Relaxed crystal structures

CoTi7N8 (Fm-3m), relaxed in r2SCAN:
{"group": "Fm-3m", "cell": {"a": 8.454}, "sites": [["Co", "4a", 0, 0, 0], ["Ti", "4b", 0.5, 0.5, 0.5], ["Ti", "24d", 0, 0.25, 0.25], ["N", "8c", 0.25, 0.25, 0.25], ["N", "24e", 0.2554, 0, 0]]}

TiNbN2 (R-3m), relaxed in r2SCAN:
{"group": "R-3m", "cell": {"a": 3.039, "c": 15.158}, "sites": [["Nb", "3a", 0, 0, 0], ["Ti", "3b", 0, 0, 0.5], ["N", "6c", 0, 0, 0.2444]]}

MgTiN2 (Pmc21), relaxed in r2SCAN:
{"group": "Pmc2_1", "cell": {"a": 3.457, "b": 6.189, "c": 4.27}, "sites": [["Ti", "2a", 0, 0.3376, 0], ["Mg", "2b", 0.5, 0.8375, -0.0076], ["N", "2a", 0, 0.3536, 0.4842], ["N", "2b", 0.5, 0.8181, 0.4894]]}

ZnTiN2 (Pmc21), relaxed in r2SCAN:
{"group": "Pmc2_1", "cell": {"a": 3.271, "b": 5.633, "c": 5.181}, "sites": [["Ti", "2a", 0, 0.3297, 0], ["Zn", "2b", 0.5, 0.8282, 0.0021], ["N", "2a", 0, 0.3518, 0.3713], ["N", "2b", 0.5, 0.8267, 0.397]]}

CaTiN2 (Pmc21), relaxed in PBEsol:
{"group": "Pmc2_1", "cell": {"a": 3.436, "b": 6.439, "c": 5.19}, "sites": [["Ti", "2a", 0, 0.3468, 0], ["Ca", "2b", 0.5, 0.8283, -0.0239], ["N", "2a", 0, 0.3822, 0.359], ["N", "2b", 0.5, 0.7999, 0.444]]}

CaTiN2 (Cmc21), relaxed in r2SCAN:
{"group": "Cmc2_1", "cell": {"a": 3.301, "b": 12.754, "c": 5.249}, "sites": [["Ti", "4a", 0, 0.9236, 0], ["Ca", "4a", 0, 0.6778, 0.9693], ["N", "4a", 0, 0.9414, 0.3545], ["N", "4a", 0, 0.6623, 0.4436]]}

CaTiN2 (Pmmn), relaxed in r2SCAN:
{"group": "Pmmn", "origin": 2, "cell": {"a": 3.633, "b": 3.905, "c": 7.53}, "sites": [["Ca", "2a", 0.25, 0.25, 0.1504], ["Ti", "2a", 0.25, 0.25, 0.5926], ["N", "2a", 0.25, 0.25, 0.8362], ["N", "2b", 0.25, 0.75, 0.5247]]}

BaTiN2 (Cmce), relaxed in r2SCAN:
{"group": "Cmce", "cell": {"a": 5.971, "b": 12.263, "c": 7.778}, "sites": [["Ba", "8f", 0, 0.3286, 0.0688], ["Ti", "8f", 0, 0.0617, 0.144], ["N", "8f", 0, 0.4046, 0.4057], ["N", "8e", 0.25, 0.1295, 0.25]]}

BaTiN2 (P21/c), relaxed in r2SCAN:
{"group": "P2_1/c", "cell": {"a": 6.564, "b": 7.758, "c": 6.062, "beta": 111.17}, "sites": [["Ba", "4e", 0.3415, 0.5721, 0.1851], ["Ti", "4e", 0.1211, 0.144, 0.0799], ["N", "4e", 0.1907, 0.5924, 0.5568], ["N", "4e", 0.2463, 0.2195, 0.4015]]}

BaTiN2 (Pbca), relaxed in r2SCAN:
{"group": "Pbca", "cell": {"a": 5.758, "b": 11.55, "c": 16.364}, "sites": [["Ba", "8c", 0.7515, 0.0054, 0.0636], ["Ba", "8c", 0.8263, 0.2617, 0.1853], ["Ti", "8c", 0.2481, 0.0058, 0.1887], ["Ti", "8c", 0.2966, 0.2643, 0.0633], ["N", "8c", 0.6088, 0.2907, 0.0272], ["N", "8c", 0.1637, 0.4088, 0.0983], ["N", "8c", 0.0677, 0.4715, 0.2828], ["N", "8c", 0.2888, 0.1646, 0.157]]}
